Relaxed structures from a DFT study of B at the coincidence interface of Rh(111) with N-terminated WC-type TaN(0001)

They can include metastable forms and reference structures, such as a clean host or a free molecule. Learned potentials proposed many of the starting structures, and made any amorphous part.

A periodic cell (BN52Rh96Ta39), relaxed in r2SCAN with the first 42 atoms held:
188
Lattice="10.7495 0 0 -5.3747 9.3093 0 -5.3747 3.1031 22.7178" pbc="T T T"
Ta 5.364 3.093 19.242
Ta -2.479 3.802 19.221
Ta 3.282 5.258 19.212
Ta -4.564 5.951 19.209
Ta -1.654 6.655 19.212
Ta 1.223 7.398 19.221
Ta -6.622 8.13 19.209
Ta -3.706 8.823 19.209
Ta -0.821 9.541 19.242
Ta -8.687 10.27 19.242
Ta -5.771 10.991 19.212
Ta -2.888 11.704 19.221
Ta 0.41 4.532 19.253
N -2.947 5.473 20.343
N 2.905 6.968 20.343
N -4.964 7.635 20.312
N -4.101 10.463 20.343
N -0.821 3.292 20.441
N 2.099 4.085 20.441
N -5.826 4.811 20.35
N -0.047 6.218 20.441
N -2.087 8.3 20.35
N 0.832 9.041 20.45
N -6.979 9.793 20.35
N -1.27 11.221 20.45
N -9.081 11.952 20.45
Rh 0.444 7.637 22.11
Rh -7.671 12.317 22.11
Rh -2.291 12.259 22.11
Rh 1.814 5.198 22.228
Rh -6.22 5.251 22.236
Rh -3.533 5.37 22.234
Rh -0.868 5.414 22.228
Rh -7.641 7.527 22.234
Rh -2.272 7.739 22.236
Rh -9.038 9.901 22.182
Rh -6.401 9.914 22.236
Rh -3.719 10.006 22.234
Rh -0.965 10.03 22.182
Rh -10.265 12.283 22.182
Rh -5.089 12.293 22.228
Rh -4.964 7.635 22.28
Rh 0.445 1.426 1.685
Rh 3.118 1.442 1.668
Rh 5.784 1.428 1.687
Rh 8.492 1.413 1.679
Rh -0.922 3.741 1.698
Rh 7.129 3.731 1.669
Rh 1.76 3.773 1.698
Rh 4.443 3.78 1.68
Rh -2.297 6.053 1.685
Rh 0.391 6.079 1.698
Rh 3.081 6.114 1.685
Rh 5.769 6.074 1.65
Rh -3.605 8.402 1.65
Rh -0.957 8.4 1.679
Rh 1.731 8.421 1.669
Rh 4.44 8.428 1.65
Rh -0.942 0.647 3.854
Rh 1.757 0.649 3.861
Rh 4.442 0.658 3.858
Rh 7.122 0.651 3.858
Rh -2.286 2.973 3.862
Rh 0.412 2.972 3.871
Rh 3.106 2.977 3.862
Rh 5.787 2.976 3.858
Rh -3.628 5.306 3.862
Rh -0.943 5.309 3.871
Rh 1.758 5.313 3.871
Rh 4.449 5.304 3.854
Rh -4.965 7.635 3.851
Rh -2.279 7.643 3.855
Rh 0.407 7.644 3.862
Rh 3.099 7.639 3.861
Rh -0.929 2.199 6.046
Rh 0.408 4.532 6.037
Rh 3.096 4.54 6.046
Rh -3.628 6.855 6.035
Rh -0.944 6.856 6.046
Rh 1.757 6.868 6.048
Rh 4.438 6.865 6.034
Rh -4.96 9.184 6.034
Rh 1.756 2.195 6.05
Rh 4.44 2.199 6.074
Rh 7.121 2.207 6.075
Rh -2.291 4.532 6.05
Rh 5.773 4.525 6.057
Rh -2.269 9.182 6.056
Rh 0.412 9.19 6.074
Rh 3.094 9.198 6.055
Rh 0.372 1.404 8.238
Rh 5.782 1.429 8.248
Rh -1.04 3.722 8.199
Rh 1.832 3.683 8.199
Rh -2.283 6.127 8.237
Rh 3.134 6.065 8.237
Rh 5.79 6.085 8.218
Rh 0.43 6.19 8.198
Rh -3.629 8.417 8.219
Rh 4.435 8.403 8.217
Rh 3.09 1.398 8.268
Rh 8.439 1.433 8.263
Rh 4.45 3.728 8.264
Rh 7.101 3.776 8.268
Rh -0.917 8.436 8.263
Rh 1.781 8.422 8.267
B 0.406 4.532 9.378
Rh 4.525 5.256 10.395
Rh -3.586 5.39 10.427
Rh -4.968 7.635 10.372
Rh 3.148 7.56 10.426
Rh -2.28 7.737 10.394
Rh -6.399 9.913 10.394
Rh -3.714 9.953 10.427
Rh 3.067 2.877 10.544
Rh 5.797 2.979 10.479
Rh -2.357 3.055 10.542
Rh 0.511 7.663 10.541
Rh 1.743 9.948 10.479
Rh -0.943 9.977 10.479
Rh 0.263 2.896 10.58
Rh 1.895 5.224 10.579
Rh -0.938 5.476 10.581
N 4.118 1.915 12.195
N 7.04 2.629 12.195
N 0.822 9.05 12.195
N -0.835 3.284 12.265
N 2.115 4.076 12.264
N 4.92 4.829 12.303
N -2.939 5.476 12.309
N -0.047 6.233 12.264
N 2.903 6.96 12.309
N -4.964 7.635 12.341
N -2.101 8.288 12.303
N -6.962 9.788 12.303
N -4.107 10.469 12.309
Ta 2.496 2.389 13.444
Ta 5.365 3.099 13.411
Ta -2.488 3.797 13.444
Ta 0.411 4.532 13.428
Ta -4.564 5.948 13.448
Ta 1.224 7.41 13.444
Ta -6.625 8.133 13.447
Ta -3.703 8.825 13.447
Ta -0.825 9.54 13.411
Ta 2.066 10.267 13.411
Ta 3.282 5.26 13.464
Ta -1.656 6.654 13.464
Ta -5.769 10.99 13.464
N -3.726 2.613 14.905
N -0.822 3.339 14.931
N 2.06 4.062 14.931
N 4.953 4.763 14.93
N -2.902 5.463 14.938
N -0.007 6.196 14.931
N 2.872 6.935 14.938
N -4.964 7.635 14.939
N -2.061 8.351 14.93
N 0.817 9.074 14.905
N -7.036 9.792 14.93
N -4.114 10.508 14.938
N -1.234 11.218 14.905
Ta 2.484 2.387 16.333
Ta 5.372 3.097 16.328
Ta -2.484 3.808 16.333
Ta 0.41 4.532 16.339
Ta 3.298 5.252 16.335
Ta -4.554 5.957 16.329
Ta -1.657 6.673 16.335
Ta 1.231 7.4 16.333
Ta -6.623 8.119 16.329
Ta -3.716 8.829 16.329
Ta -0.827 9.546 16.328
Ta 2.061 10.262 16.328
Ta -5.785 10.98 16.335
N -0.821 3.338 17.746
N 2.06 4.063 17.746
N 4.952 4.763 17.73
N -2.901 5.466 17.725
N -0.008 6.195 17.746
N 2.875 6.933 17.725
N -4.964 7.635 17.716
N -2.06 8.349 17.73
N -7.035 9.793 17.73
N -4.117 10.506 17.725
N -3.725 2.614 17.752
N 0.817 9.072 17.752
N -1.236 11.219 17.752

A periodic cell (BN52Rh96Ta39), relaxed in r2SCAN with the first 42 atoms held:
188
Lattice="10.7495 0 0 -5.3747 9.3093 0 -5.3747 3.1031 22.7178" pbc="T T T"
Ta 5.364 3.093 19.242
Ta -2.479 3.802 19.221
Ta 3.282 5.258 19.212
Ta -4.564 5.951 19.209
Ta -1.654 6.655 19.212
Ta 1.223 7.398 19.221
Ta -6.622 8.13 19.209
Ta -3.706 8.823 19.209
Ta -0.821 9.541 19.242
Ta -8.687 10.27 19.242
Ta -5.771 10.991 19.212
Ta -2.888 11.704 19.221
Ta 0.41 4.532 19.253
N -2.947 5.473 20.343
N 2.905 6.968 20.343
N -4.964 7.635 20.312
N -4.101 10.463 20.343
N -0.821 3.292 20.441
N 2.099 4.085 20.441
N -5.826 4.811 20.35
N -0.047 6.218 20.441
N -2.087 8.3 20.35
N 0.832 9.041 20.45
N -6.979 9.793 20.35
N -1.27 11.221 20.45
N -9.081 11.952 20.45
Rh 0.444 7.637 22.11
Rh -7.671 12.317 22.11
Rh -2.291 12.259 22.11
Rh 1.814 5.198 22.228
Rh -6.22 5.251 22.236
Rh -3.533 5.37 22.234
Rh -0.868 5.414 22.228
Rh -7.641 7.527 22.234
Rh -2.272 7.739 22.236
Rh -9.038 9.901 22.182
Rh -6.401 9.914 22.236
Rh -3.719 10.006 22.234
Rh -0.965 10.03 22.182
Rh -10.265 12.283 22.182
Rh -5.089 12.293 22.228
Rh -4.964 7.635 22.28
Rh -3.608 8.404 1.65
Rh 4.435 8.431 1.65
Rh 0.442 1.428 1.68
Rh 3.115 1.446 1.667
Rh 5.781 1.43 1.685
Rh 8.49 1.415 1.677
Rh -0.923 3.741 1.695
Rh 7.128 3.731 1.668
Rh 1.756 3.775 1.696
Rh 4.439 3.783 1.679
Rh -2.301 6.054 1.683
Rh 0.388 6.08 1.697
Rh 3.077 6.115 1.685
Rh 5.765 6.074 1.651
Rh -0.96 8.4 1.677
Rh 1.727 8.422 1.669
Rh -0.941 0.647 3.85
Rh 4.433 0.663 3.849
Rh -4.971 7.636 3.847
Rh -2.29 7.642 3.849
Rh 1.746 0.65 3.856
Rh 7.121 0.655 3.851
Rh -2.289 2.979 3.864
Rh 0.405 2.976 3.871
Rh 3.098 2.983 3.864
Rh 5.783 2.984 3.852
Rh -3.635 5.312 3.862
Rh -0.95 5.308 3.869
Rh 1.754 5.315 3.873
Rh 4.445 5.311 3.856
Rh 0.402 7.643 3.859
Rh 3.099 7.641 3.859
Rh -0.938 2.213 6.046
Rh 1.748 2.214 6.05
Rh 0.401 4.531 6.045
Rh 3.086 4.537 6.047
Rh -3.634 6.854 6.042
Rh -0.939 6.853 6.04
Rh 1.735 6.862 6.045
Rh 4.428 6.868 6.043
Rh -4.964 9.194 6.035
Rh -2.287 9.199 6.037
Rh 0.403 9.196 6.041
Rh 4.421 2.207 6.061
Rh 7.129 2.208 6.061
Rh -2.292 4.526 6.053
Rh 5.766 4.529 6.061
Rh 3.094 9.209 6.052
Rh 0.364 1.428 8.229
Rh 5.777 1.532 8.19
Rh 1.73 3.724 8.238
Rh -0.975 3.784 8.239
Rh -2.288 6.105 8.229
Rh 0.435 6.076 8.233
Rh 3.118 6.055 8.234
Rh 5.779 6.087 8.229
Rh -3.644 8.422 8.227
Rh -1.011 8.39 8.186
Rh 1.834 8.368 8.211
Rh 4.449 8.414 8.228
Rh 3.053 1.439 8.266
Rh 8.457 1.456 8.27
Rh 4.421 3.744 8.271
Rh 7.119 3.787 8.272
B 0.394 9.201 9.387
Rh 0.271 2.992 10.409
Rh 1.8 5.215 10.388
Rh 4.483 5.257 10.426
Rh -3.576 5.381 10.432
Rh -0.887 5.404 10.385
Rh 3.169 7.544 10.446
Rh -4.96 7.64 10.385
Rh -2.283 7.692 10.435
Rh -6.364 9.938 10.414
Rh -3.724 9.983 10.42
Rh 2.979 2.956 10.531
Rh 5.813 3.016 10.493
Rh -2.301 3.091 10.537
Rh 0.528 7.526 10.602
Rh -1.056 10.032 10.575
Rh 1.797 9.967 10.62
N 4.134 1.919 12.236
N 7.038 2.623 12.201
N -0.815 3.275 12.222
N 2.117 4.077 12.218
N -0.064 6.21 12.243
N 4.938 4.819 12.304
N -2.95 5.477 12.316
N 2.917 6.963 12.323
N -2.101 8.303 12.309
N 0.839 9.052 12.267
N -6.979 9.777 12.303
N -4.093 10.456 12.318
N -4.963 7.63 12.351
Ta 2.494 2.394 13.439
Ta 5.376 3.096 13.426
Ta -2.471 3.796 13.43
Ta 0.415 4.526 13.402
Ta 3.282 5.253 13.445
Ta -0.821 9.536 13.439
Ta 2.071 10.267 13.446
Ta -5.766 10.988 13.444
Ta -4.561 5.946 13.455
Ta -1.652 6.653 13.453
Ta 1.224 7.391 13.45
Ta -6.622 8.131 13.46
Ta -3.705 8.824 13.459
N -3.72 2.614 14.912
N -0.818 3.335 14.916
N 2.062 4.06 14.917
N 4.956 4.759 14.931
N -2.895 5.463 14.936
N -0.007 6.192 14.925
N 2.874 6.927 14.94
N -4.963 7.633 14.946
N -2.058 8.349 14.935
N 0.819 9.068 14.927
N -7.034 9.791 14.936
N -4.117 10.507 14.937
N -1.233 11.217 14.917
Ta 2.484 2.387 16.332
Ta 5.374 3.096 16.334
Ta -2.48 3.808 16.33
Ta 0.412 4.529 16.33
Ta 3.299 5.249 16.33
Ta -4.552 5.955 16.331
Ta -1.655 6.67 16.333
Ta 1.232 7.396 16.337
Ta -6.621 8.116 16.333
Ta -3.716 8.828 16.333
Ta -0.827 9.545 16.339
Ta 2.064 10.261 16.34
Ta -5.783 10.98 16.331
N -0.819 3.337 17.742
N 2.061 4.063 17.742
N 4.952 4.763 17.731
N -2.899 5.464 17.724
N -0.008 6.191 17.744
N 2.877 6.929 17.725
N -4.963 7.633 17.718
N -2.06 8.347 17.733
N -7.032 9.792 17.732
N -4.117 10.507 17.724
N -3.722 2.615 17.755
N 0.818 9.069 17.757
N -1.236 11.22 17.755

A periodic cell (BN52Rh96Ta39), relaxed in r2SCAN with the first 42 atoms held:
188
Lattice="10.7495 0 0 -5.3747 9.3093 0 -5.3747 3.1031 22.7178" pbc="T T T"
Ta 5.364 3.093 19.242
Ta -2.479 3.802 19.221
Ta 3.282 5.258 19.212
Ta -4.564 5.951 19.209
Ta -1.654 6.655 19.212
Ta 1.223 7.398 19.221
Ta -6.622 8.13 19.209
Ta -3.706 8.823 19.209
Ta -0.821 9.541 19.242
Ta -8.687 10.27 19.242
Ta -5.771 10.991 19.212
Ta -2.888 11.704 19.221
Ta 0.41 4.532 19.253
N -2.947 5.473 20.343
N 2.905 6.968 20.343
N -4.964 7.635 20.312
N -4.101 10.463 20.343
N -0.821 3.292 20.441
N 2.099 4.085 20.441
N -5.826 4.811 20.35
N -0.047 6.218 20.441
N -2.087 8.3 20.35
N 0.832 9.041 20.45
N -6.979 9.793 20.35
N -1.27 11.221 20.45
N -9.081 11.952 20.45
Rh 0.444 7.637 22.11
Rh -7.671 12.317 22.11
Rh -2.291 12.259 22.11
Rh 1.814 5.198 22.228
Rh -6.22 5.251 22.236
Rh -3.533 5.37 22.234
Rh -0.868 5.414 22.228
Rh -7.641 7.527 22.234
Rh -2.272 7.739 22.236
Rh -9.038 9.901 22.182
Rh -6.401 9.914 22.236
Rh -3.719 10.006 22.234
Rh -0.965 10.03 22.182
Rh -10.265 12.283 22.182
Rh -5.089 12.293 22.228
Rh -4.964 7.635 22.28
Rh 5.771 6.072 1.648
Rh 4.441 8.428 1.649
Rh 0.447 1.427 1.684
Rh 3.119 1.444 1.668
Rh 5.784 1.429 1.686
Rh 8.493 1.414 1.677
Rh -0.92 3.742 1.698
Rh 7.131 3.731 1.669
Rh 1.762 3.774 1.697
Rh 4.445 3.783 1.675
Rh -2.296 6.053 1.685
Rh 0.393 6.079 1.697
Rh 3.084 6.113 1.679
Rh -3.602 8.401 1.65
Rh -0.955 8.399 1.679
Rh 1.73 8.42 1.667
Rh -0.936 0.645 3.846
Rh -4.961 7.636 3.844
Rh 1.76 0.646 3.856
Rh 7.122 0.649 3.851
Rh 4.442 0.656 3.858
Rh -2.284 2.975 3.859
Rh 0.417 2.975 3.87
Rh 3.109 2.975 3.86
Rh 5.787 2.975 3.856
Rh -3.624 5.31 3.863
Rh -0.939 5.311 3.872
Rh 1.761 5.315 3.868
Rh 4.45 5.305 3.852
Rh -2.277 7.643 3.856
Rh 0.41 7.643 3.866
Rh 3.101 7.637 3.854
Rh -0.934 2.208 6.027
Rh -2.295 4.526 6.046
Rh 0.421 4.531 6.043
Rh 3.101 4.531 6.042
Rh -3.622 6.853 6.036
Rh 4.438 6.856 6.026
Rh -4.962 9.179 6.029
Rh 3.102 9.183 6.038
Rh 1.765 2.213 6.052
Rh 4.44 2.2 6.072
Rh 7.116 2.214 6.058
Rh 5.772 4.527 6.054
Rh -0.931 6.859 6.051
Rh 1.751 6.867 6.051
Rh -2.266 9.183 6.06
Rh 0.412 9.19 6.075
Rh 0.458 1.383 8.179
Rh 8.37 1.385 8.185
Rh 1.768 3.73 8.241
Rh -0.949 3.884 8.189
Rh -2.272 6.137 8.236
Rh 0.46 6.109 8.245
Rh 3.128 6.054 8.218
Rh 5.795 6.085 8.222
Rh -3.62 8.408 8.228
Rh 4.439 8.38 8.217
Rh 3.099 1.418 8.27
Rh 5.77 1.432 8.257
Rh 4.445 3.729 8.261
Rh 7.106 3.785 8.268
Rh -0.905 8.432 8.266
Rh 1.77 8.398 8.268
B -0.971 2.236 9.369
Rh 1.839 5.22 10.38
Rh 4.509 5.261 10.414
Rh -3.567 5.408 10.427
Rh -0.868 5.471 10.414
Rh 3.128 7.53 10.416
Rh -4.963 7.629 10.375
Rh -2.259 7.719 10.417
Rh -3.682 9.957 10.436
Rh 3.034 2.928 10.527
Rh 5.807 2.982 10.478
Rh 0.512 7.625 10.538
Rh -6.379 9.85 10.495
Rh 1.714 9.926 10.487
Rh -0.961 10.004 10.492
Rh -2.354 3.129 10.612
Rh 0.346 3.06 10.632
N 4.117 1.914 12.201
N 7.029 2.631 12.211
N 2.101 4.1 12.226
N -0.063 6.211 12.235
N 0.82 9.051 12.2
N -0.838 3.308 12.29
N 4.928 4.827 12.303
N -2.954 5.484 12.318
N 2.907 6.976 12.316
N -4.967 7.637 12.348
N -2.105 8.3 12.305
N -6.988 9.778 12.344
N -4.097 10.46 12.314
Ta 2.487 2.401 13.439
Ta 5.355 3.101 13.417
Ta 0.414 4.536 13.429
Ta 3.278 5.261 13.446
Ta -1.657 6.656 13.45
Ta 1.213 7.401 13.432
Ta -0.828 9.543 13.414
Ta 2.054 10.27 13.426
Ta -2.494 3.805 13.451
Ta -4.57 5.951 13.457
Ta -6.628 8.126 13.467
Ta -3.709 8.825 13.452
Ta -5.77 10.996 13.465
N -3.731 2.615 14.913
N -0.823 3.338 14.936
N 2.059 4.064 14.924
N 4.948 4.763 14.931
N -2.902 5.467 14.94
N -0.01 6.198 14.923
N 2.87 6.932 14.937
N -4.968 7.636 14.947
N -2.063 8.353 14.93
N 0.813 9.073 14.906
N -7.041 9.795 14.942
N -4.121 10.511 14.938
N -1.241 11.221 14.906
Ta 2.481 2.389 16.331
Ta 5.368 3.098 16.331
Ta -2.486 3.81 16.337
Ta 0.409 4.533 16.338
Ta 3.296 5.253 16.331
Ta -4.556 5.958 16.332
Ta -1.658 6.674 16.332
Ta 1.228 7.4 16.33
Ta -6.625 8.119 16.335
Ta -3.718 8.831 16.331
Ta -0.831 9.547 16.329
Ta 2.058 10.263 16.334
Ta -5.787 10.982 16.338
N -0.821 3.339 17.747
N 2.059 4.064 17.744
N 4.95 4.764 17.731
N -2.902 5.468 17.725
N -0.009 6.196 17.744
N 2.872 6.932 17.725
N -4.965 7.636 17.718
N -2.061 8.349 17.73
N -7.037 9.794 17.734
N -4.118 10.507 17.725
N -3.727 2.615 17.755
N 0.815 9.071 17.753
N -1.238 11.22 17.753

A periodic cell (BN52Rh96Ta39), relaxed in r2SCAN with the first 42 atoms held:
188
Lattice="10.7495 0 0 -5.3747 9.3093 0 -5.3747 3.1031 22.7178" pbc="T T T"
Ta 5.364 3.093 19.242
Ta -2.479 3.802 19.221
Ta 3.282 5.258 19.212
Ta -4.564 5.951 19.209
Ta -1.654 6.655 19.212
Ta 1.223 7.398 19.221
Ta -6.622 8.13 19.209
Ta -3.706 8.823 19.209
Ta -0.821 9.541 19.242
Ta -8.687 10.27 19.242
Ta -5.771 10.991 19.212
Ta -2.888 11.704 19.221
Ta 0.41 4.532 19.253
N -2.947 5.473 20.343
N 2.905 6.968 20.343
N -4.964 7.635 20.312
N -4.101 10.463 20.343
N -0.821 3.292 20.441
N 2.099 4.085 20.441
N -5.826 4.811 20.35
N -0.047 6.218 20.441
N -2.087 8.3 20.35
N 0.832 9.041 20.45
N -6.979 9.793 20.35
N -1.27 11.221 20.45
N -9.081 11.952 20.45
Rh 0.444 7.637 22.11
Rh -7.671 12.317 22.11
Rh -2.291 12.259 22.11
Rh 1.814 5.198 22.228
Rh -6.22 5.251 22.236
Rh -3.533 5.37 22.234
Rh -0.868 5.414 22.228
Rh -7.641 7.527 22.234
Rh -2.272 7.739 22.236
Rh -9.038 9.901 22.182
Rh -6.401 9.914 22.236
Rh -3.719 10.006 22.234
Rh -0.965 10.03 22.182
Rh -10.265 12.283 22.182
Rh -5.089 12.293 22.228
Rh -4.964 7.635 22.28
Rh 5.765 6.064 1.649
Rh -3.608 8.395 1.649
Rh 4.434 8.421 1.649
Rh 0.44 1.419 1.683
Rh 3.114 1.437 1.666
Rh 5.782 1.423 1.686
Rh 8.488 1.407 1.675
Rh -0.928 3.733 1.693
Rh 7.128 3.722 1.663
Rh 1.754 3.768 1.697
Rh 4.439 3.774 1.679
Rh -2.301 6.046 1.683
Rh 0.387 6.072 1.697
Rh 3.076 6.107 1.684
Rh -0.96 8.393 1.678
Rh 1.726 8.415 1.669
Rh -0.947 0.632 3.85
Rh 4.436 0.648 3.849
Rh -4.974 7.621 3.842
Rh -2.288 7.626 3.849
Rh 1.746 0.636 3.853
Rh 7.118 0.636 3.856
Rh -2.292 2.963 3.861
Rh 0.403 2.964 3.868
Rh 3.096 2.969 3.86
Rh 5.78 2.968 3.854
Rh -3.637 5.295 3.855
Rh -0.947 5.296 3.869
Rh 1.752 5.303 3.874
Rh 4.441 5.296 3.855
Rh 0.404 7.63 3.861
Rh 3.095 7.625 3.861
Rh -0.953 2.194 6.037
Rh 1.736 2.192 6.042
Rh -2.295 4.5 6.045
Rh 0.396 4.517 6.043
Rh 3.084 4.515 6.049
Rh -3.629 6.827 6.034
Rh -0.949 6.835 6.044
Rh 4.425 6.847 6.041
Rh -4.975 9.182 6.028
Rh -2.281 9.167 6.029
Rh 4.442 2.185 6.062
Rh 7.117 2.19 6.066
Rh 5.767 4.509 6.051
Rh 1.739 6.852 6.055
Rh 0.407 9.184 6.062
Rh 3.087 9.18 6.051
Rh 0.331 1.415 8.223
Rh 3.074 1.506 8.19
Rh 1.718 3.71 8.244
Rh -0.981 3.751 8.233
Rh 3.111 6.034 8.228
Rh 5.771 6.048 8.227
Rh -2.28 6.067 8.222
Rh 0.444 6.058 8.236
Rh -0.839 8.347 8.203
Rh -3.71 8.353 8.173
Rh 4.413 8.385 8.226
Rh 5.788 1.414 8.257
Rh 8.424 1.42 8.259
Rh 4.443 3.72 8.265
Rh 7.108 3.748 8.261
Rh 1.773 8.384 8.273
B -2.272 9.184 9.364
Rh 0.257 2.955 10.405
Rh 1.792 5.177 10.396
Rh 4.479 5.224 10.422
Rh -3.588 5.339 10.413
Rh -0.874 5.357 10.369
Rh 3.125 7.523 10.424
Rh -5.004 7.589 10.394
Rh -6.421 9.908 10.4
Rh -2.315 3.043 10.546
Rh 5.823 2.966 10.471
Rh 1.729 9.884 10.482
Rh -3.82 9.971 10.482
Rh 2.998 2.921 10.558
Rh 0.513 7.523 10.563
Rh -2.266 7.577 10.568
Rh -0.897 9.996 10.604
N 4.12 1.928 12.231
N 7.045 2.635 12.198
N -0.814 3.284 12.224
N 2.117 4.088 12.221
N -0.048 6.24 12.223
N 0.835 9.069 12.21
N 4.935 4.832 12.307
N -2.954 5.49 12.308
N 2.92 6.974 12.32
N -6.963 9.789 12.309
N -4.969 7.64 12.357
N -2.083 8.333 12.357
N -4.102 10.477 12.355
Ta 5.376 3.109 13.42
Ta -2.473 3.81 13.429
Ta 0.412 4.543 13.396
Ta 3.282 5.264 13.446
Ta 1.223 7.409 13.436
Ta -0.813 9.554 13.446
Ta 2.072 10.278 13.418
Ta 2.495 2.408 13.45
Ta -4.557 5.955 13.462
Ta -1.653 6.66 13.459
Ta -6.624 8.142 13.458
Ta -3.71 8.827 13.475
Ta -5.769 11.003 13.458
N -3.72 2.621 14.907
N -0.819 3.348 14.917
N 2.06 4.07 14.918
N 4.955 4.765 14.932
N -2.896 5.471 14.937
N -0.007 6.202 14.918
N 2.873 6.936 14.937
N -2.059 8.357 14.947
N 0.821 9.077 14.913
N -7.035 9.8 14.935
N -4.116 10.515 14.949
N -1.232 11.227 14.919
N -4.961 7.642 14.951
Ta 2.485 2.393 16.336
Ta 5.375 3.102 16.332
Ta -2.48 3.814 16.329
Ta 0.412 4.537 16.329
Ta 3.299 5.256 16.33
Ta -4.552 5.961 16.333
Ta -1.654 6.677 16.335
Ta 1.233 7.402 16.331
Ta -6.622 8.122 16.333
Ta -3.715 8.834 16.34
Ta -0.825 9.551 16.34
Ta 2.064 10.267 16.332
Ta -5.784 10.987 16.334
N -0.819 3.342 17.743
N 2.06 4.067 17.743
N 4.952 4.766 17.731
N -2.899 5.468 17.724
N -0.006 6.196 17.743
N 2.876 6.934 17.724
N -4.964 7.637 17.719
N -2.058 8.35 17.735
N -7.034 9.796 17.731
N -4.117 10.511 17.728
N -3.722 2.618 17.753
N 0.82 9.073 17.755
N -1.235 11.224 17.756
